Relaxed structures: I4/mcm RbN3(100) on Fm-3m ZrO2(111)

1 cell of RbN3(100) on 4 of ZrO2(111), with [010] along [1-21]; the film is strained by −0.5% and −2.3% in the plane and +3.1% along its normal. The learned potential PET-MAD placed the film on the substrate, for up to three pairs of terminations. DFT then relaxed up to 6 Å on each side of the interface, with the rest of the substrate held and the rest of the film rigid, and the same atoms of each slab alone.

The interface (36 N, 56 O, 12 Rb and 28 Zr atoms), relaxed in r2SCAN+rVV10:
132
Lattice="0 6.2226 0 -7.1852 0 0 0 0 51.84" pbc="T T F"
O -7.182 2.074 6.642
O -3.59 2.074 6.642
O -5.386 5.186 6.642
O -1.793 5.186 6.642
Zr -5.391 3.103 7.437
Zr -1.798 3.103 7.437
Zr -3.594 6.214 7.437
Zr -0.002 6.214 7.437
O -5.387 1.035 8.177
O -1.794 1.035 8.177
O -7.183 4.146 8.177
O -3.591 4.146 8.177
O -5.388 3.109 9.584
O -1.796 3.109 9.584
O -7.184 6.221 9.584
O -3.592 6.221 9.584
Zr -5.393 1.035 10.33
Zr -1.801 1.035 10.33
Zr -3.597 4.146 10.33
Zr -0.004 4.146 10.33
O -7.184 2.072 11.059
O -3.592 2.072 11.059
O -5.388 5.184 11.059
O -1.796 5.184 11.059
O -5.389 1.037 12.529
O -1.796 1.037 12.529
O -3.593 4.148 12.529
O 0 4.148 12.529
Zr -3.593 2.074 13.262
Zr 0 2.074 13.262
Zr -5.389 5.186 13.262
Zr -1.796 5.186 13.262
O -3.593 0 13.995
O 0 0 13.995
O -5.389 3.111 13.995
O -1.796 3.111 13.995
O -3.593 2.074 15.462
O 0 2.074 15.462
O -5.389 5.186 15.462
O -1.796 5.186 15.462
Zr -3.593 0 16.195
Zr 0 0 16.195
Zr -5.389 3.111 16.195
Zr -1.796 3.111 16.195
O -5.389 1.037 16.929
O -1.796 1.037 16.929
O -3.593 4.148 16.929
O 0 4.148 16.929
O -3.593 0 18.395
O 0 0 18.395
O -5.389 3.111 18.395
O -1.796 3.111 18.395
Zr -5.389 1.037 19.129
Zr -1.796 1.037 19.129
Zr -3.593 4.148 19.129
Zr 0 4.148 19.129
O -3.593 2.074 19.862
O 0 2.074 19.862
O -5.389 5.186 19.862
O -1.796 5.186 19.862
O -1.793 0.95 21.271
O -5.385 0.975 21.297
O -7.127 4.242 21.398
O -3.652 4.253 21.393
Zr -5.388 5.252 22.028
Zr -3.56 2.098 22.069
Zr -0.041 2.109 22.076
Zr -1.803 5.185 22.092
O -1.809 3.059 22.535
O -5.387 2.925 22.843
O -0.057 0.141 22.91
O -3.51 0.161 22.931
O -5.338 5.107 24.091
O -1.794 4.945 24.242
O -3.486 2.323 24.438
O -0.132 2.355 24.388
Zr -3.612 0.019 25.016
Zr -0.004 0.007 24.974
Zr -5.401 3.21 24.956
Zr -1.813 3.138 25.282
O -5.444 1.001 25.594
O -1.776 0.818 25.784
O -6.933 4.451 25.967
O -3.734 4.452 26.034
N -1.474 3.03 27.507
N -4.111 1.566 28.002
N -0.951 2.334 28.294
Rb -5.786 5.438 28.409
Rb -2.292 5.588 28.517
N -4.048 2.464 28.745
N -0.453 1.66 29.108
N -3.986 3.377 29.495
N -0.447 4.729 30.74
N -4.02 0.145 30.883
Rb -5.884 2.406 31.536
N -0.464 5.521 31.611
Rb -2.275 2.468 31.746
N -4.072 5.555 31.731
N -0.482 0.091 32.48
N -4.123 4.738 32.578
N -4.34 1.754 33.923
N -0.233 3.118 33.919
N -4.077 2.438 34.848
Rb -2.278 5.548 34.78
N -0.49 2.441 34.851
Rb -5.873 5.546 34.922
N -0.745 1.761 35.782
N -3.814 3.119 35.775
N -3.825 0.006 37.142
N -0.748 4.865 37.146
Rb -5.871 2.437 38.003
Rb -2.281 2.435 38.145
N -0.484 5.549 38.072
N -4.082 5.553 38.075
N -0.221 0.007 38.999
N -4.337 4.872 39.005
N -4.34 1.754 40.37
N -0.233 3.118 40.366
N -0.364 2.369 41.259
N -4.199 2.51 41.255
Rb -2.28 5.552 41.275
Rb -5.872 5.548 41.382
N -4.059 3.271 42.141
N -0.494 1.611 42.15
N -4.043 0.211 43.668
N -0.526 4.674 43.66
Rb -5.867 2.447 44.447
Rb -2.272 2.433 44.425
N -4.055 5.526 44.427
N -0.494 5.579 44.422
N -0.462 0.248 45.174
N -4.069 4.627 45.172

The strained slab of I4/mcm RbN3(100) alone (36 N and 12 Rb atoms), relaxed in r2SCAN+rVV10:
48
Lattice="0 6.2226 0 -7.1852 0 0 0 0 30.72" pbc="T T F"
N -4.075 1.495 6.642
N -0.467 3.388 6.641
N -4.056 2.395 7.386
N -0.491 2.488 7.385
Rb -5.865 5.554 7.434
Rb -2.273 5.551 7.414
N -0.514 1.575 8.142
N -4.038 3.308 8.142
N -4.052 0.132 9.713
N -0.493 4.749 9.71
Rb -5.87 2.438 10.436
Rb -2.278 2.442 10.555
N -4.074 5.553 10.576
N -0.48 5.55 10.573
N -0.467 0.131 11.432
N -4.096 4.749 11.435
N -4.336 1.756 12.83
N -0.229 3.12 12.826
Rb -2.275 5.55 13.687
N -4.073 2.44 13.755
N -0.486 2.444 13.758
Rb -5.87 5.549 13.828
N -0.741 1.763 14.688
N -3.81 3.121 14.682
N -3.822 0.009 16.049
N -0.744 4.867 16.053
Rb -5.867 2.439 16.91
N -4.079 5.555 16.982
N -0.48 5.551 16.978
Rb -2.277 2.438 17.052
N -0.217 0.01 17.905
N -4.333 4.875 17.912
N -4.336 1.756 19.276
N -0.229 3.12 19.273
N -0.361 2.371 20.166
N -4.195 2.513 20.162
Rb -2.276 5.554 20.182
Rb -5.868 5.55 20.288
N -4.055 3.273 21.048
N -0.49 1.614 21.057
N -4.039 0.214 22.575
N -0.522 4.676 22.567
Rb -2.268 2.436 23.331
N -4.051 5.528 23.334
N -0.49 5.582 23.328
Rb -5.864 2.449 23.353
N -0.458 0.251 24.081
N -4.065 4.63 24.078
